Relaxed structures: R-3 ZnGeO3(0001) on P-3m1 MgAl2C2(0001)

3 cells of ZnGeO3(0001) on 7 of MgAl2C2(0001), with [10-10] along [5-4-10]; the film is strained by +3.5% and +3.5% in the plane and −2.4% along its normal. The learned potential PET-MAD placed the film on the substrate, for up to three pairs of terminations. DFT then relaxed up to 6 Å on each side of the interface, with the rest of the substrate held and the rest of the film rigid, and the same atoms of each slab alone.

The interface (56 Al, 56 C, 24 Ge, 28 Mg, 72 O and 24 Zn atoms), relaxed in r2SCAN+rVV10:
260
Lattice="-1.6831 8.7457 0 -6.7324 -5.8304 0 0 0 53.76" pbc="T T F"
Al -6.733 -1.94 7.191
Al -3.367 -1.94 7.191
Al -5.05 0.975 7.191
Al -1.684 0.975 7.191
Al -6.733 3.891 7.191
Al -3.367 3.891 7.191
Al -1.684 6.806 7.191
C -6.733 -3.885 7.623
C -5.05 -0.969 7.623
C -1.683 -0.969 7.623
C -6.733 1.946 7.623
C -3.367 1.946 7.623
C -5.05 4.861 7.623
C -1.683 4.861 7.623
Mg -6.732 -5.827 9.208
Mg -5.048 -2.911 9.208
Mg -6.732 0.004 9.208
Mg -3.365 0.004 9.208
Mg -5.048 2.919 9.208
Mg -1.682 2.919 9.208
Mg -3.365 5.834 9.208
C -6.732 -1.942 10.764
C -3.366 -1.942 10.764
C -5.049 0.973 10.764
C -1.682 0.973 10.764
C -6.732 3.888 10.764
C -3.365 3.888 10.764
C -1.682 6.803 10.764
Al -6.733 -3.886 11.225
Al -5.05 -0.971 11.225
Al -1.684 -0.971 11.225
Al -6.733 1.945 11.225
Al -3.367 1.945 11.225
Al -5.05 4.86 11.225
Al -1.684 4.86 11.225
Al -6.732 -1.943 12.957
Al -3.366 -1.944 12.957
Al -5.049 0.972 12.957
Al -1.683 0.972 12.957
Al -6.732 3.887 12.957
Al -3.366 3.887 12.957
Al -1.683 6.802 12.957
C -6.732 -3.887 13.422
C -5.049 -0.972 13.422
C -1.683 -0.972 13.422
C -6.732 1.944 13.422
C -3.366 1.944 13.422
C -5.049 4.859 13.422
C -1.683 4.859 13.422
Mg -5.049 -2.915 14.975
Mg -6.732 0 14.975
Mg -3.366 0 14.975
Mg 0 0 14.975
Mg -5.049 2.915 14.975
Mg -1.683 2.915 14.975
Mg -3.366 5.831 14.975
C -6.732 -1.943 16.529
C -3.366 -1.944 16.529
C -5.049 0.972 16.529
C -1.683 0.972 16.529
C -6.732 3.887 16.529
C -3.366 3.887 16.529
C -1.683 6.802 16.529
Al -6.732 -3.887 16.993
Al -5.049 -0.972 16.993
Al -1.683 -0.972 16.993
Al -6.732 1.944 16.993
Al -3.366 1.944 16.993
Al -5.049 4.859 16.993
Al -1.683 4.859 16.993
Al -6.732 -1.943 18.717
Al -3.366 -1.944 18.717
Al -5.049 0.972 18.717
Al -1.683 0.972 18.717
Al -6.732 3.887 18.717
Al -3.366 3.887 18.717
Al -1.683 6.802 18.717
C -6.732 -3.887 19.182
C -5.049 -0.972 19.182
C -1.683 -0.972 19.182
C -6.732 1.944 19.182
C -3.366 1.944 19.182
C -5.049 4.859 19.182
C -1.683 4.859 19.182
Mg -5.049 -2.915 20.735
Mg -6.732 0 20.735
Mg -3.366 0 20.735
Mg 0 0 20.735
Mg -5.049 2.915 20.735
Mg -1.683 2.915 20.735
Mg -3.366 5.831 20.735
C -6.732 -1.943 22.289
C -3.366 -1.944 22.289
C -5.049 0.972 22.289
C -1.683 0.972 22.289
C -6.732 3.887 22.289
C -3.366 3.887 22.289
C -1.683 6.802 22.289
Al -6.732 -3.887 22.753
Al -5.049 -0.972 22.753
Al -1.683 -0.972 22.753
Al -6.732 1.944 22.753
Al -3.366 1.944 22.753
Al -5.049 4.859 22.753
Al -1.683 4.859 22.753
Al -6.757 -1.937 24.504
Al -3.379 -1.925 24.471
Al -1.675 0.947 24.504
Al -5.049 0.972 24.474
Al -6.715 3.906 24.504
Al -3.375 3.867 24.471
Al -1.661 6.804 24.472
C -5.07 -0.969 24.942
C -1.673 -0.986 24.916
C -3.357 1.924 24.942
C -6.72 1.961 24.942
C -5.042 4.874 24.916
C -1.7 4.857 24.916
C -6.733 -3.887 25.055
Mg -3.366 5.829 26.32
Mg -5.059 -2.781 26.527
Mg -1.793 2.839 26.528
Mg -8.293 2.858 26.527
Mg -3.462 0.027 26.552
Mg -6.66 0.069 26.553
Mg -5.024 2.819 26.553
C -3.368 -1.914 27.873
C -3.389 3.869 27.875
C -1.653 6.79 27.875
C -5.048 0.97 27.982
Al -1.645 -1.102 28.346
Al -1.813 4.892 28.349
Al -4.953 4.956 28.349
C -6.731 -1.863 28.404
C -1.753 0.931 28.402
C -6.662 3.848 28.405
Al -4.87 -0.868 28.724
Al -6.728 1.737 28.725
Al -3.545 2.043 28.724
Al -6.732 -3.888 28.822
Zn -7.135 -1.142 30.364
Zn -2.175 0.216 30.362
Zn -5.833 3.836 30.364
O -4.22 -0.468 30.706
O -6.707 0.971 30.707
O -4.219 2.404 30.704
O -2.311 4.571 31.031
O -4.977 5.551 31.028
O -2.802 7.367 31.03
O -6.042 -2.549 31.153
O -1.502 1.863 31.151
O -7.599 3.59 31.153
Ge -4.463 -2.002 31.922
Ge -5.049 0.968 31.888
Ge -7.913 1.948 31.921
Ge -2.765 2.959 31.919
Ge -3.362 5.827 32.024
Ge -6.732 -3.89 32.322
O -5.43 -0.609 32.88
O -3.491 1.428 32.879
O -6.225 2.083 32.887
O -2.935 -1.769 33.011
O -3.731 4.164 33.011
O -1.735 6.338 33.011
O -5.088 -3.387 33.205
O -0.384 0.266 33.206
O -1.256 3.112 33.207
Zn -7.25 -0.92 33.726
Zn -2.311 0.004 33.724
Zn -5.579 3.82 33.723
Zn -4.476 -1.99 34.82
Zn -7.883 1.957 34.821
Zn -2.761 2.934 34.822
O -6.352 -2.243 35.478
O -3.796 -0.176 35.476
O -6.657 0.461 35.483
O -1.607 1.433 35.483
O -4.669 2.616 35.478
O -7.162 3.711 35.476
O -2.112 4.682 35.476
O -4.974 5.32 35.483
O -2.986 7.475 35.478
Ge -6.723 -3.892 36.358
Ge -5.04 0.967 36.358
Ge -3.357 5.825 36.358
Ge -7.283 -0.978 36.664
Ge -2.234 -0.006 36.664
Ge -5.6 3.881 36.664
O -2.602 -1.659 37.55
O -5.668 -0.468 37.55
O -0.619 0.504 37.55
O -5.968 2.228 37.55
O -0.918 3.2 37.55
O -3.985 4.391 37.55
O -5.167 -3.718 37.551
O -3.484 1.141 37.551
O -1.801 5.999 37.551
Zn -4.477 -1.948 38.253
Zn -7.844 1.939 38.253
Zn -2.794 2.911 38.253
Zn -6.722 -3.892 39.27
Zn -5.039 0.967 39.27
Zn -3.356 5.826 39.27
O -6.04 -2.12 39.964
O -3.852 -0.51 39.971
O -6.913 0.672 39.966
O -1.864 1.644 39.966
O -4.356 2.739 39.964
O -7.218 3.377 39.971
O -2.168 4.348 39.971
O -5.23 5.531 39.966
O -2.673 7.598 39.964
Ge -7.284 -0.977 40.846
Ge -2.235 -0.005 40.846
Ge -5.601 3.882 40.846
Ge -4.478 -1.95 41.152
Ge -7.844 1.937 41.152
Ge -2.795 2.909 41.152
O -4.846 -3.602 42.038
O -2.863 -1.439 42.038
O -5.728 -0.803 42.039
O -0.679 0.169 42.039
O -3.163 1.256 42.038
O -6.229 2.448 42.038
O -1.18 3.419 42.038
O -4.045 4.056 42.039
O -1.48 6.115 42.038
Zn -6.723 -3.892 42.747
Zn -5.04 0.967 42.747
Zn -3.357 5.825 42.747
Zn -7.28 -0.98 43.722
Zn -2.23 -0.008 43.722
Zn -5.596 3.879 43.722
O -6.091 -2.439 44.477
O -4.088 -0.312 44.478
O -6.615 0.781 44.477
O -1.566 1.752 44.477
O -4.407 2.42 44.477
O -7.454 3.575 44.478
O -2.405 4.547 44.478
O -4.932 5.639 44.477
O -2.724 7.279 44.477
Ge -4.475 -1.952 45.452
Ge -7.841 1.935 45.452
Ge -2.792 2.907 45.452
Ge -6.719 -3.896 45.615
Ge -5.036 0.963 45.615
Ge -3.352 5.821 45.615
O -5.14 -3.415 46.533
O -2.877 -1.797 46.534
O -5.41 -0.645 46.532
O -0.361 0.327 46.532
O -3.457 1.444 46.533
O -6.243 2.09 46.534
O -1.193 3.062 46.534
O -3.727 4.214 46.532
O -1.773 6.302 46.533
Zn -7.28 -0.982 46.735
Zn -2.231 -0.01 46.735
Zn -5.597 3.877 46.735

The strained slab of R-3 ZnGeO3(0001) alone (24 Ge, 72 O and 24 Zn atoms), relaxed in r2SCAN+rVV10:
120
Lattice="-1.6831 8.7457 0 -6.7324 -5.8304 0 0 0 30.24" pbc="T T F"
Zn -7.285 -0.982 7.164
Zn -2.236 -0.01 7.163
Zn -5.602 3.877 7.164
O -4.105 -0.346 7.35
O -1.591 1.777 7.35
O -4.377 2.425 7.35
O -7.472 3.54 7.35
O -2.422 4.512 7.35
O -4.957 5.664 7.35
O -2.694 7.285 7.35
O -6.059 -2.433 7.35
O -6.641 0.805 7.35
Ge -4.48 -1.954 8.267
Ge -7.846 1.933 8.267
Ge -2.797 2.905 8.267
Ge -6.723 -3.897 8.425
Ge -5.041 0.961 8.425
Ge -3.357 5.82 8.425
O -5.113 -3.41 9.403
O -2.901 -1.774 9.405
O -5.423 -0.676 9.405
O -0.374 0.296 9.404
O -3.43 1.449 9.403
O -6.268 2.112 9.405
O -1.218 3.084 9.405
O -3.739 4.183 9.405
O -1.747 6.307 9.403
Zn -7.284 -0.981 10.15
Zn -5.601 3.878 10.15
Zn -2.235 -0.009 10.15
Zn -4.474 -1.949 11.142
Zn -7.841 1.938 11.142
Zn -2.791 2.909 11.142
O -6.348 -2.244 11.842
O -3.792 -0.177 11.839
O -6.653 0.461 11.847
O -1.603 1.432 11.847
O -4.665 2.615 11.842
O -7.158 3.71 11.839
O -2.108 4.682 11.839
O -4.97 5.319 11.847
O -2.982 7.474 11.842
Ge -6.72 -3.893 12.721
Ge -5.036 0.966 12.721
Ge -3.353 5.825 12.721
Ge -7.279 -0.979 13.027
Ge -2.23 -0.007 13.027
Ge -5.596 3.88 13.027
O -5.164 -3.719 13.914
O -2.598 -1.659 13.913
O -5.664 -0.468 13.913
O -0.615 0.504 13.913
O -3.48 1.14 13.914
O -5.964 2.228 13.913
O -0.915 3.199 13.913
O -3.981 4.391 13.913
O -1.797 5.999 13.914
Zn -4.473 -1.948 14.616
Zn -7.84 1.939 14.616
Zn -2.79 2.91 14.616
Zn -6.718 -3.893 15.633
Zn -5.035 0.966 15.633
Zn -3.352 5.825 15.633
O -6.036 -2.121 16.327
O -3.848 -0.511 16.334
O -6.909 0.672 16.33
O -1.86 1.643 16.33
O -4.353 2.738 16.327
O -7.214 3.376 16.334
O -2.164 4.348 16.334
O -5.226 5.53 16.33
O -2.669 7.597 16.327
Ge -7.28 -0.977 17.209
Ge -2.231 -0.006 17.209
Ge -5.597 3.881 17.209
Ge -4.474 -1.951 17.515
Ge -7.84 1.936 17.515
Ge -2.791 2.908 17.515
O -4.842 -3.603 18.401
O -2.859 -1.44 18.401
O -5.724 -0.803 18.402
O -0.675 0.168 18.402
O -3.159 1.256 18.401
O -6.225 2.447 18.401
O -1.176 3.419 18.401
O -4.041 4.055 18.402
O -1.476 6.114 18.401
Zn -6.719 -3.893 19.111
Zn -5.036 0.966 19.111
Zn -3.353 5.825 19.111
Zn -7.276 -0.981 20.086
Zn -2.226 -0.009 20.086
Zn -5.593 3.878 20.086
O -6.087 -2.44 20.84
O -4.084 -0.313 20.841
O -6.611 0.78 20.84
O -1.562 1.752 20.84
O -4.404 2.419 20.84
O -7.45 3.574 20.841
O -2.401 4.546 20.841
O -4.928 5.639 20.84
O -2.72 7.278 20.84
Ge -4.471 -1.953 21.816
Ge -7.838 1.934 21.816
Ge -2.788 2.906 21.816
Ge -6.715 -3.897 21.978
Ge -5.032 0.962 21.978
Ge -3.349 5.821 21.978
O -5.136 -3.416 22.896
O -2.873 -1.798 22.897
O -5.407 -0.645 22.895
O -0.357 0.326 22.895
O -3.453 1.443 22.896
O -6.239 2.089 22.897
O -1.189 3.061 22.897
O -3.723 4.213 22.895
O -1.77 6.302 22.896
Zn -7.276 -0.982 23.098
Zn -2.227 -0.01 23.098
Zn -5.593 3.876 23.098
